Relaxed structures: Im-3m Fe(100) on F-43m AlSb(100)

5 cells of Fe(100) on 2 of AlSb(100), with [012] along [001]; the film is strained by −3.4% and −3.4% in the plane and +3.8% along its normal. The learned potential PET-MAD placed the film on the substrate, for up to three pairs of terminations. DFT then relaxed up to 6 Å on each side of the interface, with the rest of the substrate held and the rest of the film rigid, and the same atoms of each slab alone.

The interface (Al16Fe45Sb16), relaxed in r2SCAN+rVV10:
77
Lattice="4.3594 4.3594 0 -4.3594 4.3594 0 0 0 50.4" pbc="T T F"
Sb -1.899 4.371 7.701
Sb 1.915 4.372 7.695
Al 0.007 0.039 8.433
Al -2.176 2.189 9.281
Al -2.163 6.553 9.281
Sb 0.01 2.143 10.873
Sb 0.01 6.577 10.879
Al 0 0 12.411
Al 0 4.359 12.411
Sb -2.18 4.359 13.952
Sb 2.18 4.359 13.952
Al -2.18 2.18 15.493
Al 2.18 2.18 15.493
Sb 0 2.18 17.035
Sb 0 6.539 17.035
Al 0 0 18.576
Al 0 4.359 18.576
Sb -2.18 4.359 20.117
Sb 2.18 4.359 20.117
Al -2.18 2.18 21.659
Al 2.18 2.18 21.659
Sb 0 2.18 23.2
Sb 0 6.539 23.2
Al 0 0 24.741
Al 0 4.359 24.741
Sb -2.148 4.862 26.245
Sb 2.15 4.149 26.357
Al -2.237 2.368 26.86
Sb -0.661 1.952 29.041
Sb 0.541 7.137 29.044
Al 2.306 3.677 29.21
Al -0.21 4.589 29.588
Fe -0.063 0.223 30.907
Fe -2.035 3.672 30.928
Fe 1.708 5.504 30.934
Fe 0.791 2.763 30.987
Fe -1.239 6.296 30.957
Fe 2.461 3.717 32.447
Fe -0.166 4.59 32.402
Fe -1.017 1.953 32.481
Fe -2.804 5.426 32.513
Fe 0.69 7.178 32.468
Fe 1.576 5.444 33.95
Fe -0.17 0.2 33.974
Fe 0.7 2.849 33.955
Fe -1.893 3.697 33.952
Fe -1.041 6.314 33.956
Fe -1.037 1.955 35.46
Fe 2.447 3.7 35.465
Fe -0.167 4.577 35.459
Fe -2.782 5.443 35.462
Fe 0.707 7.185 35.46
Fe -0.167 0.212 36.953
Fe 0.705 2.828 36.953
Fe -1.911 3.7 36.953
Fe 1.577 5.444 36.953
Fe -1.039 6.315 36.953
Fe -1.039 1.956 38.434
Fe 2.449 3.7 38.434
Fe -0.167 4.572 38.434
Fe -2.783 5.444 38.434
Fe 0.705 7.187 38.434
Fe -0.167 0.212 39.915
Fe 0.705 2.828 39.915
Fe -1.911 3.7 39.915
Fe 1.577 5.444 39.915
Fe -1.039 6.315 39.915
Fe -1.039 1.956 41.396
Fe 2.449 3.7 41.396
Fe -0.167 4.572 41.396
Fe -2.783 5.444 41.396
Fe 0.705 7.187 41.396
Fe -0.167 0.212 42.878
Fe 0.705 2.828 42.878
Fe -1.911 3.7 42.878
Fe 1.577 5.444 42.878
Fe -1.039 6.315 42.878

The strained slab of Im-3m Fe(100) alone (Fe45), relaxed in r2SCAN+rVV10:
45
Lattice="4.3594 4.3594 0 -4.3594 4.3594 0 0 0 25.6" pbc="T T F"
Fe 0.412 2.851 6.861
Fe -2.204 3.723 6.861
Fe 3.899 4.595 6.861
Fe 1.284 5.466 6.861
Fe -1.332 6.338 6.861
Fe -1.332 1.979 8.327
Fe 2.155 3.723 8.327
Fe -0.46 4.595 8.327
Fe -3.076 5.467 8.327
Fe 0.412 7.211 8.327
Fe 0.412 2.851 9.828
Fe -2.204 3.723 9.828
Fe 3.899 4.595 9.828
Fe 1.284 5.467 9.828
Fe -1.332 6.339 9.828
Fe -1.332 1.979 11.313
Fe 2.155 3.723 11.313
Fe -0.46 4.595 11.313
Fe -3.076 5.467 11.313
Fe 0.412 7.211 11.313
Fe 0.412 2.851 12.8
Fe -2.204 3.723 12.8
Fe 3.899 4.595 12.8
Fe 1.284 5.467 12.8
Fe -1.332 6.339 12.8
Fe -1.332 1.979 14.281
Fe 2.155 3.723 14.281
Fe -0.46 4.595 14.281
Fe -3.076 5.467 14.281
Fe 0.412 7.21 14.281
Fe 0.412 2.851 15.763
Fe -2.204 3.723 15.763
Fe 3.899 4.595 15.763
Fe 1.284 5.467 15.763
Fe -1.332 6.339 15.763
Fe -1.332 1.979 17.244
Fe 2.155 3.723 17.244
Fe -0.46 4.595 17.244
Fe -3.076 5.467 17.244
Fe 0.412 7.21 17.244
Fe 0.412 2.851 18.725
Fe -2.204 3.723 18.725
Fe 3.899 4.595 18.725
Fe 1.284 5.467 18.725
Fe -1.332 6.339 18.725

The interface (Al16Fe45Sb16), relaxed in r2SCAN+rVV10:
77
Lattice="4.3594 4.3594 0 -4.3594 4.3594 0 0 0 50.4" pbc="T T F"
Sb 2.084 4.363 6.873
Al 2.192 2.814 8.887
Al 2.196 5.917 8.881
Sb 0.013 2.181 10.282
Sb 0.017 6.556 10.276
Al -4.339 4.366 11.839
Al -0.022 4.369 11.827
Sb -2.18 4.359 13.367
Sb 2.18 4.359 13.367
Al -2.18 2.18 14.908
Al 2.18 2.18 14.908
Sb 0 2.18 16.45
Sb 0 6.539 16.45
Al 0 0 17.991
Al 0 4.359 17.991
Sb -2.18 4.359 19.532
Sb 2.18 4.359 19.532
Al -2.18 2.18 21.073
Al 2.18 2.18 21.073
Sb 0 2.18 22.615
Sb 0 6.539 22.615
Al 0 0 24.156
Al 0 4.359 24.156
Sb -2.18 4.359 25.697
Sb 2.18 4.359 25.697
Al 2.018 2.159 27.217
Al 2.127 6.578 27.229
Sb -0.079 6.079 28.516
Sb 1.054 2.011 29.783
Sb -1.705 3.07 29.829
Al -0.181 8.185 30.214
Al 1.674 4.698 30.271
Fe -0.897 1.308 31.731
Fe -2.622 4.689 31.711
Fe 0.735 6.444 31.7
Fe 2.534 2.811 31.795
Fe -0.124 3.859 31.779
Fe 1.676 4.717 33.184
Fe -0.065 8.19 33.181
Fe 0.816 2.071 33.266
Fe -1.784 2.956 33.263
Fe -0.943 5.569 33.273
Fe -0.938 1.199 34.725
Fe 2.558 2.972 34.727
Fe -0.043 3.83 34.732
Fe -2.682 4.686 34.735
Fe 0.811 6.45 34.72
Fe 0.813 2.079 36.225
Fe -1.804 2.954 36.224
Fe 1.682 4.701 36.222
Fe -0.932 5.57 36.228
Fe -0.061 8.185 36.223
Fe -0.932 1.209 37.712
Fe 2.555 2.953 37.712
Fe -0.061 3.825 37.712
Fe -2.676 4.697 37.712
Fe 0.811 6.441 37.712
Fe 0.811 2.081 39.194
Fe -1.804 2.953 39.194
Fe 1.683 4.697 39.194
Fe -0.932 5.569 39.194
Fe -0.061 8.184 39.194
Fe -0.932 1.209 40.675
Fe 2.555 2.953 40.675
Fe -0.061 3.825 40.675
Fe -2.676 4.697 40.675
Fe 0.811 6.441 40.675
Fe 0.811 2.081 42.156
Fe -1.804 2.953 42.156
Fe 1.683 4.697 42.156
Fe -0.932 5.569 42.156
Fe -0.061 8.184 42.156
Fe -0.932 1.209 43.637
Fe 2.555 2.953 43.637
Fe -0.061 3.825 43.637
Fe -2.676 4.697 43.637
Fe 0.811 6.441 43.637
